Relaxed structures from a DFT study of these cases:
- MoCl5 adsorbed on a full inhibitor layer of imidazole (bound by imidazole → C3H3N2* + ½ H2; 5.9 per nm²) on bare Mo(110)
- the reaction MoCl5 → MoCl4* + Cl* at a full inhibitor layer of imidazole (bound by imidazole → C3H3N2* + ½ H2; 5.9 per nm²) on bare Mo(110)
- MoCl5 adsorbed on a full inhibitor layer of imidazole (bound by imidazole → C3H3N2* + ½ H2; 5.9 per nm²), less one molecule per cell, on bare Mo(110)
- the reaction MoCl5 → MoCl4* + Cl* at a full inhibitor layer of imidazole (bound by imidazole → C3H3N2* + ½ H2; 5.9 per nm²), less one molecule per cell, on bare Mo(110)

They can include metastable forms and reference structures, such as a clean host or a free molecule. Learned potentials proposed many of the starting structures, and made any amorphous part.

A slab (C27Cl5H27Mo89N18, net moment 2.7 μB), relaxed in r2SCAN+rVV10 with the first 44 atoms held:
166
Lattice="12.9631 0 0 -6.1003 11.8623 0 0 0 27.5" pbc="T T F"
Mo 6.482 0 6
Mo 9.15 0.539 6
Mo 11.819 1.078 6
Mo 1.525 1.618 6
Mo 4.194 2.157 6
Mo 6.863 2.696 6
Mo 9.532 3.235 6
Mo -0.762 3.774 6
Mo 1.906 4.314 6
Mo 4.575 4.853 6
Mo 7.244 5.392 6
Mo -3.05 5.931 6
Mo -0.381 6.47 6
Mo 2.288 7.01 6
Mo 4.957 7.549 6
Mo 7.625 8.088 6
Mo -2.669 8.627 6
Mo 0 9.166 6
Mo 2.669 9.706 6
Mo 5.338 10.245 6
Mo -4.957 10.784 6
Mo -2.288 11.323 6
Mo 0 0 8.223
Mo 2.669 0.539 8.223
Mo 5.338 1.078 8.223
Mo 8.007 1.618 8.223
Mo 10.676 2.157 8.223
Mo 0.381 2.696 8.223
Mo 3.05 3.235 8.223
Mo 5.719 3.774 8.223
Mo 8.388 4.314 8.223
Mo -1.906 4.853 8.223
Mo 0.763 5.392 8.223
Mo 3.431 5.931 8.223
Mo 6.1 6.47 8.223
Mo 8.769 7.01 8.223
Mo -1.525 7.549 8.223
Mo 1.144 8.088 8.223
Mo 3.813 8.627 8.223
Mo 6.482 9.166 8.223
Mo -3.813 9.706 8.223
Mo -1.144 10.245 8.223
Mo 1.525 10.784 8.223
Mo 4.194 11.323 8.223
Mo 1.518 1.619 10.427
Mo 6.864 2.683 10.372
Mo -0.773 3.787 10.448
Mo 4.599 4.85 10.416
Mo 2.301 6.971 10.44
Mo 4.952 7.548 10.431
Mo 7.616 8.11 10.447
Mo 0.007 9.136 10.449
Mo 5.347 10.247 10.439
Mo -2.282 11.306 10.437
Mo 9.16 0.533 10.461
Mo 11.805 1.083 10.497
Mo 4.188 2.149 10.458
Mo 9.521 3.242 10.485
Mo 1.893 4.301 10.471
Mo 7.239 5.391 10.467
Mo -3.056 5.977 10.452
Mo -0.39 6.459 10.532
Mo -2.656 8.624 10.485
Mo 2.671 9.692 10.473
Mo -4.95 10.789 10.5
Mo 0.384 11.853 10.45
Mo 3.45 5.886 12.524
Mo 2.648 0.563 12.634
Mo 5.375 1.108 12.588
Mo 7.963 1.612 12.553
Mo 0.361 2.659 12.627
Mo 3.049 3.243 12.603
Mo 5.67 3.725 12.601
Mo 8.387 4.338 12.583
Mo 8.749 7.007 12.58
Mo 1.126 8.051 12.648
Mo 3.804 8.621 12.616
Mo 6.384 9.098 12.557
Mo -1.156 10.218 12.61
Mo 1.534 10.767 12.623
Mo 0.061 -0.001 12.712
Mo 10.676 2.162 12.72
Mo -1.913 4.808 12.659
Mo 6.156 6.503 12.726
Mo 4.089 11.354 12.668
Mo 0.767 5.424 12.77
Mo -1.544 7.632 12.804
Mo -3.794 9.812 12.771
N 4.537 0.016 14.243
C 9.558 5.494 14.245
C 1.123 1.172 14.301
N 2.07 2.238 14.254
C -1.053 3.291 14.315
C 2.081 6.32 14.313
N 2.882 7.491 14.259
N 0.662 9.724 14.296
N 6.701 10.404 14.322
C -2.663 10.986 14.335
N -0.443 4.566 14.413
N -2.841 6.783 14.405
C -0.317 8.7 14.385
C 7.802 9.566 14.427
N 8.781 1.58 14.488
C 9.728 0.587 14.612
C 5.733 4.424 14.618
N 5.977 5.747 14.8
C 5.854 10.161 15.392
H 4.852 10.53 15.389
C 4.987 0.296 15.53
N 9.142 5.122 15.513
C 3.339 7.767 15.54
N 0.933 0.95 15.646
C 2.38 2.591 15.57
N -1.358 2.941 15.611
N 2.182 5.919 15.631
N 7.646 8.933 15.637
C 1.156 9.987 15.569
H 5.887 0.867 15.689
C 8.364 2.012 15.729
H 8.755 4.217 15.734
C -3.02 7.143 15.743
N -0.339 8.405 15.737
H 1.932 10.713 15.739
N -2.831 10.811 15.694
H 7.565 2.727 15.833
H 3.111 3.355 15.774
C -0.52 4.951 15.75
H 3.949 8.62 15.763
H 11.261 2.036 15.898
N 5.593 3.88 15.864
H 8.205 8.147 15.943
N 9.887 0.472 15.99
H 5.339 2.917 16.024
H 1.745 5.079 15.977
H 0.268 0.309 16.061
H -0.147 5.9 16.079
C 6.016 6.001 16.149
H -0.942 7.704 16.132
H -2.746 8.118 16.11
H -3.614 10.345 16.138
C 6.451 9.275 16.221
C 1.673 1.8 16.413
C 9.342 6.125 16.414
C 2.919 6.793 16.38
C -1.909 11.512 16.415
C -1.051 3.942 16.482
C 0.539 9.171 16.452
H 4.402 11.728 16.525
H 6.195 6.966 16.576
C 9.044 1.306 16.67
C 5.775 4.848 16.834
H 6.075 8.745 17.086
H 9.027 6.059 17.445
H 3.11 6.66 17.432
H 1.625 1.748 17.489
H -1.228 3.843 17.541
H 0.669 9.071 17.518
H -1.906 11.482 17.493
H 9.022 1.308 17.748
H 5.704 4.657 17.892
Cl 12.068 0.762 18.229
Cl 3.929 9.936 18.25
Cl -4.355 10.471 18.464
Mo 6.249 10.248 18.883
Cl 6.523 7.857 19.196
Cl 6.123 10.749 21.093

A slab (C27Cl5H27Mo89N18, net moment 2.7 μB), relaxed in r2SCAN+rVV10 with the first 44 atoms held:
166
Lattice="12.9631 0 0 -6.1003 11.8623 0 0 0 27.5" pbc="T T F"
Mo 6.482 0 6
Mo 9.15 0.539 6
Mo 11.819 1.078 6
Mo 1.525 1.618 6
Mo 4.194 2.157 6
Mo 6.863 2.696 6
Mo 9.532 3.235 6
Mo -0.762 3.774 6
Mo 1.906 4.314 6
Mo 4.575 4.853 6
Mo 7.244 5.392 6
Mo -3.05 5.931 6
Mo -0.381 6.47 6
Mo 2.288 7.01 6
Mo 4.957 7.549 6
Mo 7.625 8.088 6
Mo -2.669 8.627 6
Mo 0 9.166 6
Mo 2.669 9.706 6
Mo 5.338 10.245 6
Mo -4.957 10.784 6
Mo -2.288 11.323 6
Mo 0 0 8.223
Mo 2.669 0.539 8.223
Mo 5.338 1.078 8.223
Mo 8.007 1.618 8.223
Mo 10.676 2.157 8.223
Mo 0.381 2.696 8.223
Mo 3.05 3.235 8.223
Mo 5.719 3.774 8.223
Mo 8.388 4.314 8.223
Mo -1.906 4.853 8.223
Mo 0.763 5.392 8.223
Mo 3.431 5.931 8.223
Mo 6.1 6.47 8.223
Mo 8.769 7.01 8.223
Mo -1.525 7.549 8.223
Mo 1.144 8.088 8.223
Mo 3.813 8.627 8.223
Mo 6.482 9.166 8.223
Mo -3.813 9.706 8.223
Mo -1.144 10.245 8.223
Mo 1.525 10.784 8.223
Mo 4.194 11.323 8.223
Mo 1.517 1.619 10.428
Mo 6.865 2.684 10.373
Mo -0.774 3.787 10.448
Mo 4.6 4.851 10.415
Mo 2.301 6.971 10.437
Mo 4.953 7.549 10.429
Mo 7.617 8.11 10.447
Mo 0.006 9.136 10.449
Mo 5.348 10.247 10.439
Mo -2.281 11.306 10.434
Mo 0.386 11.853 10.448
Mo 9.161 0.534 10.46
Mo 11.805 1.082 10.495
Mo 4.189 2.149 10.456
Mo 9.521 3.242 10.482
Mo 1.894 4.301 10.469
Mo 7.238 5.393 10.466
Mo -3.056 5.977 10.451
Mo -0.389 6.459 10.529
Mo -2.656 8.623 10.483
Mo 2.672 9.691 10.471
Mo -4.949 10.79 10.499
Mo 3.448 5.89 12.52
Mo 2.653 0.561 12.632
Mo 5.378 1.109 12.588
Mo 7.963 1.613 12.552
Mo 0.362 2.662 12.624
Mo 3.052 3.242 12.6
Mo 5.671 3.729 12.601
Mo 8.392 4.34 12.584
Mo 8.748 7.011 12.578
Mo 1.131 8.049 12.643
Mo 3.806 8.62 12.616
Mo 6.385 9.101 12.558
Mo -1.159 10.226 12.603
Mo 1.535 10.766 12.62
Mo 10.68 2.16 12.72
Mo -1.911 4.809 12.654
Mo 6.153 6.501 12.723
Mo 4.089 11.353 12.666
Mo -6.037 11.86 12.711
Mo 0.768 5.419 12.768
Mo -1.542 7.629 12.798
Mo -3.793 9.812 12.772
N 4.542 0.017 14.244
C 9.543 5.491 14.244
C 1.126 1.17 14.297
N 2.073 2.236 14.25
C -1.07 3.281 14.315
C 2.083 6.313 14.312
N 2.878 7.489 14.258
N 0.657 9.722 14.29
N 6.707 10.403 14.325
C -2.658 10.987 14.335
N -0.446 4.55 14.409
N -2.84 6.774 14.399
C -0.314 8.691 14.38
C 7.809 9.567 14.43
N 8.786 1.579 14.485
C 9.724 0.578 14.61
C 5.748 4.428 14.619
N 5.991 5.751 14.802
C 5.86 10.158 15.394
H 4.857 10.524 15.389
C 4.994 0.292 15.531
N 9.134 5.125 15.517
C 3.339 7.763 15.539
N 0.938 0.946 15.641
C 2.388 2.583 15.566
N -1.37 2.935 15.613
N 2.19 5.91 15.629
N 7.658 8.938 15.644
C 1.153 9.985 15.562
H 5.894 0.864 15.69
C 8.363 2.007 15.726
H 8.732 4.228 15.741
C -0.512 4.936 15.747
C -3.008 7.138 15.736
N -0.329 8.391 15.73
H 1.923 10.718 15.731
N -2.825 10.809 15.693
H 7.568 2.726 15.828
H 3.122 3.344 15.771
H 3.948 8.618 15.76
H 11.241 2.033 15.902
N 5.605 3.882 15.865
H 8.215 8.149 15.945
N 9.874 0.455 15.989
H 5.35 2.92 16.023
H 1.761 5.065 15.973
H 0.278 0.298 16.053
H -0.128 5.882 16.073
H -0.922 7.682 16.125
H -2.723 8.112 16.097
H -3.607 10.338 16.132
C 6.024 6.005 16.152
C 6.46 9.277 16.226
C 1.683 1.791 16.409
C 9.35 6.128 16.414
C 2.926 6.786 16.377
C 0.547 9.161 16.445
C -1.901 11.506 16.416
C -1.049 3.933 16.482
H 4.375 11.698 16.523
H 6.198 6.971 16.579
C 9.032 1.292 16.668
C 5.782 4.851 16.836
H 6.083 8.745 17.09
H 9.042 6.067 17.447
H 3.12 6.65 17.429
H 1.64 1.734 17.485
H -1.22 3.836 17.542
H 0.683 9.058 17.509
H -1.895 11.472 17.493
H 9.004 1.289 17.746
H 5.707 4.658 17.892
Cl 12.06 0.78 18.226
Cl 3.93 9.943 18.274
Cl -4.349 10.524 18.503
Mo 6.253 10.279 18.898
Cl 6.545 7.892 19.208
Cl 6.102 10.781 21.107

A slab (C27H27Mo88N18), relaxed in r2SCAN+rVV10 with the first 44 atoms held:
160
Lattice="12.9631 0 0 -6.1003 11.8623 0 0 0 25" pbc="T T F"
Mo 6.482 0 6
Mo 9.15 0.539 6
Mo 11.819 1.078 6
Mo 1.525 1.618 6
Mo 4.194 2.157 6
Mo 6.863 2.696 6
Mo 9.532 3.235 6
Mo -0.762 3.774 6
Mo 1.906 4.314 6
Mo 4.575 4.853 6
Mo 7.244 5.392 6
Mo -3.05 5.931 6
Mo -0.381 6.47 6
Mo 2.288 7.01 6
Mo 4.957 7.549 6
Mo 7.625 8.088 6
Mo -2.669 8.627 6
Mo 0 9.166 6
Mo 2.669 9.706 6
Mo 5.338 10.245 6
Mo -4.957 10.784 6
Mo -2.288 11.323 6
Mo 0 0 8.223
Mo 2.669 0.539 8.223
Mo 5.338 1.078 8.223
Mo 8.007 1.618 8.223
Mo 10.676 2.157 8.223
Mo 0.381 2.696 8.223
Mo 3.05 3.235 8.223
Mo 5.719 3.774 8.223
Mo 8.388 4.314 8.223
Mo -1.906 4.853 8.223
Mo 0.763 5.392 8.223
Mo 3.431 5.931 8.223
Mo 6.1 6.47 8.223
Mo 8.769 7.01 8.223
Mo -1.525 7.549 8.223
Mo 1.144 8.088 8.223
Mo 3.813 8.627 8.223
Mo 6.482 9.166 8.223
Mo -3.813 9.706 8.223
Mo -1.144 10.245 8.223
Mo 1.525 10.784 8.223
Mo 4.194 11.323 8.223
Mo 1.526 1.618 10.406
Mo 6.871 2.675 10.41
Mo 4.604 4.843 10.43
Mo 9.898 5.956 10.443
Mo 2.315 6.968 10.414
Mo 4.959 7.547 10.434
Mo 7.621 8.112 10.439
Mo 5.364 10.24 10.4
Mo 9.158 0.532 10.456
Mo 11.819 1.083 10.477
Mo 4.189 2.151 10.458
Mo 9.522 3.228 10.491
Mo -0.774 3.795 10.452
Mo 1.893 4.3 10.478
Mo 7.238 5.389 10.465
Mo -0.382 6.467 10.518
Mo -2.649 8.632 10.466
Mo 0.014 9.16 10.465
Mo 2.665 9.679 10.465
Mo -4.95 10.792 10.496
Mo -2.271 11.309 10.461
Mo 0.379 11.847 10.49
Mo 3.45 5.871 12.55
Mo 2.663 0.543 12.618
Mo 5.345 1.148 12.62
Mo 8.019 1.583 12.641
Mo 0.389 2.632 12.631
Mo 3.052 3.292 12.61
Mo 5.726 3.698 12.62
Mo 8.376 4.376 12.642
Mo 8.739 7.018 12.553
Mo 3.777 8.662 12.582
Mo 6.422 9.112 12.571
Mo 4.184 11.275 12.587
Mo 0.035 0.016 12.714
Mo 10.633 2.216 12.693
Mo -1.913 4.775 12.657
Mo 6.115 6.539 12.686
Mo -1.607 7.575 12.662
Mo 1.11 8.056 12.718
Mo -3.796 9.786 12.735
Mo -1.047 10.1 12.708
Mo 1.553 10.88 12.708
Mo 0.739 5.484 12.773
N 2.93 7.524 14.215
C 9.29 0.141 14.336
N 4.254 0.296 14.27
C 1.235 1.234 14.295
N 2.007 2.431 14.285
C -0.886 3.34 14.272
C 9.38 5.549 14.261
C 2.014 6.436 14.291
N -2.773 6.721 14.309
C -2.549 10.924 14.29
N 9.338 1.554 14.404
N -0.454 4.674 14.442
C 0.271 8.915 14.447
C 7.77 9.574 14.392
N 6.724 10.484 14.399
N 0.458 10.286 14.483
C 6.12 4.467 14.567
N 5.935 5.801 14.777
N -1.252 2.915 15.538
C 3.348 7.848 15.506
C 4.27 0.803 15.565
N 0.964 1.023 15.639
C 2.115 2.89 15.595
N 8.982 5.353 15.585
C -2.791 7.201 15.616
C 6.044 10.399 15.612
N -2.816 10.71 15.636
C 9.045 1.935 15.711
H 11.299 2.015 15.715
N 1.97 6.149 15.658
H 4.088 8.617 15.666
N 7.722 8.974 15.657
N 3.003 11.592 15.66
H 4.704 1.765 15.771
H 2.738 3.737 15.825
N 6.262 3.9 15.812
H 8.177 4.789 15.81
C -0.711 5.018 15.768
N 0.06 8.53 15.758
C 0.359 10.709 15.801
H 5.159 10.984 15.806
H 6.47 2.92 15.938
H -2.229 8.08 15.882
H 8.216 8.112 15.865
H -3.498 10.027 15.931
H 2.681 10.663 15.887
H 0.402 0.253 15.97
H 9.055 2.969 16.01
H 1.47 5.351 16.019
H -0.592 6.013 16.144
C 5.922 6.041 16.123
H 0.244 7.587 16.051
H 0.444 11.745 16.066
C 1.466 2.03 16.414
C -1.204 3.944 16.43
C 9.417 6.379 16.385
C 2.781 6.987 16.38
C 6.673 9.48 16.389
C -2.431 11.784 16.392
C 8.896 0.826 16.476
H 5.774 7.027 16.527
C 0.153 9.629 16.591
C 6.11 4.863 16.799
H 9.184 6.42 17.438
H 2.914 6.88 17.445
H 6.452 9.139 17.389
H 8.657 0.726 17.524
H 1.352 2.037 17.487
H -1.532 3.84 17.451
H -2.605 11.826 17.455
H 0.008 9.555 17.657
H 6.153 4.636 17.851

A slab (C27Cl5H27Mo89N18, net moment 2.1 μB), relaxed in r2SCAN+rVV10 with the first 44 atoms held:
166
Lattice="12.9631 0 0 -6.1003 11.8623 0 0 0 27.5" pbc="T T F"
Mo 6.482 0 6
Mo 9.15 0.539 6
Mo 11.819 1.078 6
Mo 1.525 1.618 6
Mo 4.194 2.157 6
Mo 6.863 2.696 6
Mo 9.532 3.235 6
Mo -0.762 3.774 6
Mo 1.906 4.314 6
Mo 4.575 4.853 6
Mo 7.244 5.392 6
Mo -3.05 5.931 6
Mo -0.381 6.47 6
Mo 2.288 7.01 6
Mo 4.957 7.549 6
Mo 7.625 8.088 6
Mo -2.669 8.627 6
Mo 0 9.166 6
Mo 2.669 9.706 6
Mo 5.338 10.245 6
Mo -4.957 10.784 6
Mo -2.288 11.323 6
Mo 0 0 8.223
Mo 2.669 0.539 8.223
Mo 5.338 1.078 8.223
Mo 8.007 1.618 8.223
Mo 10.676 2.157 8.223
Mo 0.381 2.696 8.223
Mo 3.05 3.235 8.223
Mo 5.719 3.774 8.223
Mo 8.388 4.314 8.223
Mo -1.906 4.853 8.223
Mo 0.763 5.392 8.223
Mo 3.431 5.931 8.223
Mo 6.1 6.47 8.223
Mo 8.769 7.01 8.223
Mo -1.525 7.549 8.223
Mo 1.144 8.088 8.223
Mo 3.813 8.627 8.223
Mo 6.482 9.166 8.223
Mo -3.813 9.706 8.223
Mo -1.144 10.245 8.223
Mo 1.525 10.784 8.223
Mo 4.194 11.323 8.223
Mo 1.531 1.628 10.402
Mo 6.886 2.694 10.423
Mo 4.606 4.847 10.429
Mo -3.062 5.953 10.445
Mo 2.307 6.977 10.408
Mo 4.961 7.562 10.437
Mo 0.012 9.163 10.443
Mo 5.354 10.238 10.444
Mo -2.285 11.303 10.446
Mo 9.155 0.532 10.468
Mo 11.826 1.088 10.465
Mo 4.186 2.147 10.457
Mo 9.539 3.223 10.49
Mo -0.775 3.792 10.451
Mo 1.883 4.293 10.466
Mo 7.254 5.357 10.45
Mo -0.393 6.458 10.507
Mo 7.616 8.113 10.456
Mo -2.649 8.634 10.462
Mo 2.645 9.689 10.467
Mo -4.952 10.791 10.493
Mo 0.373 11.845 10.48
Mo 3.375 5.869 12.482
Mo 2.648 0.564 12.613
Mo 5.332 1.085 12.577
Mo 7.981 1.568 12.607
Mo 0.384 2.634 12.633
Mo 3.043 3.26 12.643
Mo 5.639 3.725 12.633
Mo 8.775 7.005 12.551
Mo 1.127 8.018 12.632
Mo 6.472 9.162 12.598
Mo 4.193 11.287 12.553
Mo 0.027 0.049 12.718
Mo 10.626 2.195 12.698
Mo -1.91 4.773 12.689
Mo 6.154 6.434 12.652
Mo -1.585 7.601 12.666
Mo 3.747 8.587 12.671
Mo -1.076 10.15 12.663
Mo 8.422 4.409 12.761
Mo 0.731 5.446 12.768
Mo -3.836 9.794 12.758
Mo 1.571 10.84 12.752
N 4.33 0.081 14.185
N 6.042 5.015 14.249
C 9.087 0.038 14.313
C 1.249 1.22 14.325
N 2.026 2.402 14.319
C -0.869 3.315 14.286
C 9.507 5.588 14.342
C 1.961 6.384 14.327
N -2.793 6.838 14.331
N 2.628 7.624 14.328
C 0.005 8.766 14.302
C -2.699 10.878 14.289
N 9.373 1.42 14.375
C 7.035 4.054 14.38
Cl 5.448 7.911 14.439
N 6.712 10.622 14.432
N -0.448 4.643 14.487
C 7.744 9.706 14.457
N 0.463 10.07 14.497
C 4.858 4.526 14.828
H 4.098 5.264 15.051
C 4.633 0.517 15.463
N -1.183 2.836 15.538
H 5.431 1.203 15.633
H 7.016 2.373 15.645
C 2.196 2.818 15.636
N 6.672 3.33 15.602
C -2.877 7.369 15.619
C 2.915 7.964 15.647
N -0.228 8.265 15.556
N 2.867 11.513 15.634
N 1.041 0.966 15.669
C 9.238 1.82 15.699
H 11.442 1.904 15.706
N 9.167 5.394 15.663
N 1.954 6.011 15.655
H -0.662 7.373 15.707
N 7.695 9.155 15.742
C 6.034 10.592 15.65
N -2.893 10.75 15.657
C -0.648 4.923 15.84
H -2.515 8.355 15.835
H 5.151 11.182 15.825
C 5.262 3.565 15.864
H 2.805 3.66 15.897
H 3.497 8.833 15.895
C 0.371 10.342 15.86
H 2.535 10.599 15.899
H 0.487 0.194 16.012
H 4.636 2.701 16.021
H 9.366 2.836 16.017
H 8.574 4.659 16.016
H 1.545 5.15 15.981
H 8.101 8.251 15.966
H -3.645 10.19 16.032
H -0.397 5.851 16.31
H 0.597 11.297 16.292
C 9.487 6.468 16.433
C -2.18 11.671 16.362
C 8.987 0.735 16.476
C 1.6 1.926 16.457
C -1.1 3.817 16.477
C 2.531 6.953 16.46
C -0.052 9.228 16.508
C 6.644 9.684 16.453
Cl 6.332 6.413 17.328
H 6.402 9.335 17.444
H -2.176 11.733 17.438
H 8.785 0.675 17.533
H 1.557 1.898 17.534
H -1.38 3.664 17.507
H 9.234 6.493 17.48
H 2.68 6.794 17.516
H -0.235 9.053 17.555
Mo 6.167 4.042 17.69
Cl 6.068 1.654 18.207
Cl 8.487 3.93 18.358
Cl 4.062 4.358 18.691

A slab (C27Cl5H27Mo89N18, net moment 3.1 μB), relaxed in r2SCAN+rVV10 with the first 44 atoms held:
166
Lattice="12.9631 0 0 -6.1003 11.8623 0 0 0 27.5" pbc="T T F"
Mo 6.482 0 6
Mo 9.15 0.539 6
Mo 11.819 1.078 6
Mo 1.525 1.618 6
Mo 4.194 2.157 6
Mo 6.863 2.696 6
Mo 9.532 3.235 6
Mo -0.762 3.774 6
Mo 1.906 4.314 6
Mo 4.575 4.853 6
Mo 7.244 5.392 6
Mo -3.05 5.931 6
Mo -0.381 6.47 6
Mo 2.288 7.01 6
Mo 4.957 7.549 6
Mo 7.625 8.088 6
Mo -2.669 8.627 6
Mo 0 9.166 6
Mo 2.669 9.706 6
Mo 5.338 10.245 6
Mo -4.957 10.784 6
Mo -2.288 11.323 6
Mo 0 0 8.223
Mo 2.669 0.539 8.223
Mo 5.338 1.078 8.223
Mo 8.007 1.618 8.223
Mo 10.676 2.157 8.223
Mo 0.381 2.696 8.223
Mo 3.05 3.235 8.223
Mo 5.719 3.774 8.223
Mo 8.388 4.314 8.223
Mo -1.906 4.853 8.223
Mo 0.763 5.392 8.223
Mo 3.431 5.931 8.223
Mo 6.1 6.47 8.223
Mo 8.769 7.01 8.223
Mo -1.525 7.549 8.223
Mo 1.144 8.088 8.223
Mo 3.813 8.627 8.223
Mo 6.482 9.166 8.223
Mo -3.813 9.706 8.223
Mo -1.144 10.245 8.223
Mo 1.525 10.784 8.223
Mo 4.194 11.323 8.223
Mo 1.523 1.619 10.393
Mo 4.185 2.14 10.437
Mo 6.884 2.699 10.426
Mo 4.606 4.845 10.425
Mo 7.258 5.371 10.44
Mo -3.061 5.955 10.447
Mo 2.311 6.977 10.412
Mo 4.958 7.559 10.445
Mo -2.287 11.3 10.447
Mo 9.155 0.531 10.476
Mo 11.827 1.088 10.467
Mo 9.544 3.226 10.481
Mo -0.777 3.794 10.453
Mo 1.884 4.296 10.458
Mo -0.392 6.459 10.51
Mo 7.613 8.113 10.467
Mo -2.65 8.631 10.466
Mo 0.013 9.162 10.45
Mo 2.648 9.684 10.473
Mo 5.355 10.242 10.458
Mo -4.953 10.787 10.499
Mo 0.376 11.844 10.478
Mo 5.646 3.72 12.548
Mo 3.378 5.852 12.513
Mo 2.646 0.565 12.605
Mo 5.336 1.096 12.564
Mo 7.987 1.569 12.605
Mo 0.361 2.647 12.628
Mo 3.021 3.266 12.588
Mo 8.774 6.996 12.552
Mo 1.124 8.015 12.65
Mo 6.479 9.153 12.616
Mo 4.198 11.283 12.559
Mo 0.04 0.051 12.731
Mo 10.632 2.183 12.702
Mo 8.42 4.374 12.729
Mo -1.903 4.768 12.697
Mo 6.142 6.406 12.662
Mo -1.594 7.594 12.675
Mo 3.761 8.584 12.672
Mo -1.079 10.146 12.666
Mo 0.738 5.453 12.776
Mo -3.821 9.798 12.775
Mo 1.581 10.843 12.764
N 4.298 0.174 14.187
C 9.013 0.017 14.332
C 1.233 1.232 14.319
N 2.043 2.391 14.268
C -0.839 3.339 14.303
N 6.094 4.997 14.322
C 9.48 5.559 14.349
C 2.014 6.382 14.339
N -2.815 6.807 14.34
N 2.632 7.65 14.323
C 0.012 8.778 14.315
C -2.651 10.908 14.303
N 9.398 1.377 14.383
C 7.068 3.987 14.352
N 6.722 10.633 14.444
N -0.428 4.668 14.496
Cl 5.482 7.887 14.48
C 7.759 9.723 14.481
N 0.426 10.1 14.488
C 5.194 4.792 15.318
C 4.532 0.681 15.455
N 6.779 3.252 15.471
H 4.386 5.478 15.509
H 5.201 1.505 15.597
C 2.27 2.829 15.568
N -1.147 2.867 15.557
C -2.901 7.34 15.626
C 2.9 8.022 15.636
N -0.24 8.305 15.576
N 1.05 1.019 15.674
C 9.31 1.786 15.711
H 11.511 1.926 15.733
N 9.121 5.376 15.669
N 2.014 6.032 15.674
H -0.653 7.405 15.744
C 6.044 10.615 15.662
N -2.842 10.788 15.67
N 2.803 11.504 15.658
H 7.304 2.449 15.788
H 2.942 3.639 15.784
C -0.614 4.955 15.847
H -2.528 8.323 15.842
N 7.713 9.191 15.772
C 0.297 10.406 15.841
H 5.156 11.202 15.828
H 3.458 8.911 15.869
H 2.42 10.614 15.936
H 0.496 0.26 16.047
H 9.491 2.797 16.024
H 8.559 4.624 16.043
H 1.672 5.148 16.021
H 8.13 8.296 16.012
H -3.566 10.197 16.053
C 5.643 3.75 16.164
H 0.482 11.382 16.245
H -0.336 5.879 16.313
C 1.661 1.98 16.425
C 9.447 6.449 16.44
C -2.217 11.784 16.362
C 9.002 0.722 16.496
H 4.918 3.027 16.532
C -1.056 3.85 16.494
C 2.548 7.01 16.464
C -0.111 9.298 16.507
C 6.659 9.72 16.477
H 3.863 0.009 17.436
H 1.654 1.982 17.504
H -1.32 3.698 17.528
H 9.18 6.477 17.484
H 2.699 6.866 17.523
H 6.418 9.373 17.469
H 8.816 0.677 17.558
H -0.316 9.144 17.555
Cl 6.361 6.613 17.927
Mo 6.106 4.215 18.268
Cl 8.531 3.944 18.434
Cl 5.965 1.766 18.531
Cl 3.687 4.454 18.51
